Relaxed surfaces of Nb2Cr2C3 (C2/m)

Miller indices refer to the conventional cell with roughly a = 10.4 Å, b = 3.0 Å, c = 5.2 Å, beta = 109.6°. A slab's termination, or an adsorbate's site, needn't be the most stable one. Unless it was free, the lattice is the bulk crystal's, which may come from another functional.

A (31-1) slab (24 C, 16 Cr and 16 Nb atoms), relaxed in RPBE:
56
Lattice="6.0355 0 0 -1.5891 11.6175 0 0 0 22.0594" pbc="T T F"
C 0.053 0.006 7.574
C 2.629 2.831 7.637
C -0.328 2.988 7.586
C 2.276 5.815 7.574
C 4.852 8.64 7.637
C 1.896 8.797 7.586
Cr 1.059 1.647 7.735
Cr 3.282 7.455 7.735
Nb 4.297 1.359 7.803
Nb 4.048 4.434 7.782
Nb 0.485 7.168 7.803
Nb 0.236 10.242 7.782
Cr 1.209 4.214 7.991
Cr 3.433 10.023 7.991
Cr 5.582 3.031 9.668
Cr 1.77 8.84 9.668
Nb 0.293 0.111 9.912
C 4.485 1.394 9.891
C 1.077 4.253 9.93
C 4.102 4.35 9.876
Nb 2.517 5.919 9.912
C 0.673 7.202 9.891
C 3.3 10.062 9.93
C 0.29 10.158 9.876
Nb 2.652 2.688 9.963
Nb -1.16 8.497 9.963
Cr -0.386 5.572 10.215
Cr 1.837 11.381 10.215
Cr 4.011 4.417 11.844
Cr 0.199 10.226 11.844
Nb 4.786 1.492 12.096
Nb 1.109 4.07 12.148
C 2.549 5.736 12.13
Nb 0.973 7.301 12.096
Nb 3.332 9.878 12.148
C -1.263 11.545 12.13
C 2.952 2.786 12.169
C -0.477 5.639 12.183
C -0.86 8.595 12.169
C 1.747 11.448 12.183
Cr 1.855 1.149 12.392
Cr 4.079 6.958 12.392
Cr 2.416 5.775 14.068
Cr -1.396 11.584 14.068
Cr 0.344 2.533 14.325
Nb 3.14 2.821 14.257
Nb -0.423 5.555 14.277
Cr 2.567 8.342 14.325
Nb -0.672 8.63 14.257
Nb 1.801 11.364 14.277
C 4.809 1.349 14.422
C 0.997 7.158 14.422
C 1.73 1.192 14.473
C 1.349 4.174 14.486
C 3.953 7.001 14.473
C 3.572 9.983 14.486

A (31-1) slab with H added as an adsorbate (24 C, 16 Cr, 1 H and 16 Nb atoms), relaxed in RPBE with the first 28 atoms held:
57
Lattice="6.0355 0 0 -1.5891 11.6175 0 0 0 22.0594" pbc="T T F"
C 0.053 0.006 6.324
C -0.328 2.988 6.336
C 2.276 5.815 6.324
C 1.896 8.797 6.336
C 2.629 2.831 6.387
C 4.852 8.64 6.387
Cr 1.059 1.647 6.485
Nb 4.048 4.434 6.532
Cr 3.282 7.455 6.485
Nb 0.236 10.242 6.532
Nb 4.297 1.359 6.553
Nb 0.485 7.168 6.553
Cr 1.209 4.214 6.741
Cr 3.433 10.023 6.741
Cr 5.582 3.031 8.418
Cr 1.77 8.84 8.418
C 4.485 1.394 8.641
C 4.102 4.35 8.626
C 0.673 7.202 8.641
C 0.29 10.158 8.626
Nb 0.293 0.111 8.662
Nb 2.652 2.688 8.713
C 1.077 4.253 8.68
Nb 2.517 5.919 8.662
Nb -1.16 8.497 8.713
C 3.3 10.062 8.68
Cr -0.386 5.572 8.965
Cr 1.837 11.381 8.965
Cr 4.012 4.419 10.586
Cr 0.199 10.224 10.595
Nb 4.786 1.493 10.846
Nb 0.973 7.301 10.845
C 2.957 2.791 10.93
Nb 1.11 4.065 10.902
C -0.478 5.632 10.938
C 2.548 5.74 10.871
C -0.859 8.596 10.919
Nb 3.335 9.881 10.899
C 1.744 11.451 10.935
C -1.26 11.55 10.878
Cr 1.857 1.154 11.149
Cr 4.087 6.957 11.137
Cr 2.41 5.796 12.803
Cr -1.392 11.59 12.819
Nb 3.166 2.826 13.022
Nb -0.427 5.513 13.036
Nb -0.666 8.624 13.008
Nb 1.793 11.36 13.029
Cr 0.309 2.567 13.133
Cr 2.573 8.345 13.083
C 1.728 1.204 13.225
C 4.817 1.304 13.155
C 1.401 4.19 13.22
C 3.956 7.003 13.209
C 0.994 7.168 13.165
C 3.574 9.985 13.239
H 4.929 3.736 13.781

A (31-1) slab with H added as an adsorbate (24 C, 16 Cr, 1 H and 16 Nb atoms), relaxed in RPBE with the first 28 atoms held:
57
Lattice="6.0355 0 0 -1.5891 11.6175 0 0 0 22.0594" pbc="T T F"
C 0.053 0.006 6.324
C -0.328 2.988 6.336
C 2.276 5.815 6.324
C 1.896 8.797 6.336
C 2.629 2.831 6.387
C 4.852 8.64 6.387
Cr 1.059 1.647 6.485
Nb 4.048 4.434 6.532
Cr 3.282 7.455 6.485
Nb 0.236 10.242 6.532
Nb 4.297 1.359 6.553
Nb 0.485 7.168 6.553
Cr 1.209 4.214 6.741
Cr 3.433 10.023 6.741
Cr 5.582 3.031 8.418
Cr 1.77 8.84 8.418
C 4.485 1.394 8.641
C 4.102 4.35 8.626
C 0.673 7.202 8.641
C 0.29 10.158 8.626
Nb 0.293 0.111 8.662
Nb 2.652 2.688 8.713
C 1.077 4.253 8.68
Nb 2.517 5.919 8.662
Nb -1.16 8.497 8.713
C 3.3 10.062 8.68
Cr -0.386 5.572 8.965
Cr 1.837 11.381 8.965
Cr 4.013 4.418 10.594
Cr 0.194 10.225 10.579
Nb 0.973 7.304 10.848
Nb 4.788 1.486 10.855
C 2.955 2.786 10.918
Nb 1.11 4.074 10.897
C -0.477 5.643 10.932
C 2.549 5.74 10.875
C -0.86 8.599 10.927
Nb 3.33 9.885 10.895
C 1.741 11.445 10.937
C -1.263 11.538 10.901
Cr 1.852 1.15 11.135
Cr 4.079 6.958 11.143
Cr 2.414 5.773 12.815
Cr -1.373 11.558 12.862
Nb 3.152 2.836 13.001
Nb -0.426 5.554 13.025
Nb -0.667 8.642 13.023
Nb 1.776 11.371 13.036
Cr 0.331 2.549 13.072
Cr 2.574 8.319 13.089
C 1.728 1.255 13.192
C 4.816 1.347 13.182
C 1.351 4.179 13.235
C 3.958 6.99 13.223
C 0.995 7.156 13.17
C 3.516 9.97 13.219
H 0.012 10.447 13.648

A (31-1) slab with N added as an adsorbate (24 C, 16 Cr, 1 N and 16 Nb atoms), relaxed in RPBE with the first 28 atoms held:
57
Lattice="6.0355 0 0 -1.5891 11.6175 0 0 0 22.0594" pbc="T T F"
C 0.053 0.006 6.324
C -0.328 2.988 6.336
C 2.276 5.815 6.324
C 1.896 8.797 6.336
C 2.629 2.831 6.387
C 4.852 8.64 6.387
Cr 1.059 1.647 6.485
Nb 4.048 4.434 6.532
Cr 3.282 7.455 6.485
Nb 0.236 10.242 6.532
Nb 4.297 1.359 6.553
Nb 0.485 7.168 6.553
Cr 1.209 4.214 6.741
Cr 3.433 10.023 6.741
Cr 5.582 3.031 8.418
Cr 1.77 8.84 8.418
C 4.485 1.394 8.641
C 4.102 4.35 8.626
C 0.673 7.202 8.641
C 0.29 10.158 8.626
Nb 0.293 0.111 8.662
Nb 2.652 2.688 8.713
C 1.077 4.253 8.68
Nb 2.517 5.919 8.662
Nb -1.16 8.497 8.713
C 3.3 10.062 8.68
Cr -0.386 5.572 8.965
Cr 1.837 11.381 8.965
Cr 4.008 4.419 10.571
Cr 0.206 10.219 10.585
Nb 0.967 7.297 10.846
Nb 4.781 1.489 10.853
C 2.958 2.794 10.944
Nb 1.116 4.072 10.911
C -0.48 5.62 10.937
C 2.55 5.751 10.867
C -0.856 8.6 10.93
Nb 3.343 9.891 10.904
C 1.747 11.447 10.939
C -1.248 11.56 10.88
Cr 4.107 6.947 11.141
Cr 1.882 1.143 11.159
Cr 0.228 0.011 12.829
Cr 2.38 5.845 12.797
Nb -0.655 8.613 13.027
Nb 1.801 11.381 13.048
C 4.824 1.234 13.099
Nb 3.209 2.864 13.079
Nb -0.46 5.451 13.084
Cr 2.583 8.372 13.084
Cr 0.26 2.678 13.19
C 1.462 4.22 13.18
C 3.953 7.029 13.21
C 0.996 7.193 13.192
C 3.591 9.998 13.238
C 1.727 1.219 13.284
N 4.879 3.752 13.947

A (31-1) slab with N added as an adsorbate (24 C, 16 Cr, 1 N and 16 Nb atoms), relaxed in RPBE with the first 28 atoms held:
57
Lattice="6.0355 0 0 -1.5891 11.6175 0 0 0 22.0594" pbc="T T F"
C 0.053 0.006 6.324
C -0.328 2.988 6.336
C 2.276 5.815 6.324
C 1.896 8.797 6.336
C 2.629 2.831 6.387
C 4.852 8.64 6.387
Cr 1.059 1.647 6.485
Nb 4.048 4.434 6.532
Cr 3.282 7.455 6.485
Nb 0.236 10.242 6.532
Nb 4.297 1.359 6.553
Nb 0.485 7.168 6.553
Cr 1.209 4.214 6.741
Cr 3.433 10.023 6.741
Cr 5.582 3.031 8.418
Cr 1.77 8.84 8.418
C 4.485 1.394 8.641
C 4.102 4.35 8.626
C 0.673 7.202 8.641
C 0.29 10.158 8.626
Nb 0.293 0.111 8.662
Nb 2.652 2.688 8.713
C 1.077 4.253 8.68
Nb 2.517 5.919 8.662
Nb -1.16 8.497 8.713
C 3.3 10.062 8.68
Cr -0.386 5.572 8.965
Cr 1.837 11.381 8.965
Cr 3.998 4.42 10.574
Cr 0.199 10.231 10.593
Nb 4.768 1.499 10.855
C 2.95 2.795 10.933
Nb 1.109 4.093 10.901
C -0.48 5.631 10.936
C 2.556 5.729 10.917
Nb 0.984 7.289 10.858
C -0.849 8.599 10.921
Nb 3.332 9.888 10.889
C -1.268 11.55 10.877
C 1.74 11.459 10.935
Cr 4.088 6.966 11.128
Cr 1.845 1.161 11.159
Cr -1.404 11.56 12.82
Cr 2.497 5.715 12.907
Cr 2.546 8.349 13.046
Nb -0.644 8.619 13.013
Nb 1.793 11.374 13.032
Cr 0.385 2.471 13.075
Nb 3.18 2.889 13.079
Nb -0.505 5.53 13.071
C 4.814 1.321 13.158
C 1.239 4.143 13.176
C 3.947 7.129 13.163
C 1.015 7.159 13.231
C 3.571 9.979 13.223
C 1.739 1.147 13.256
N 3.973 4.514 13.874
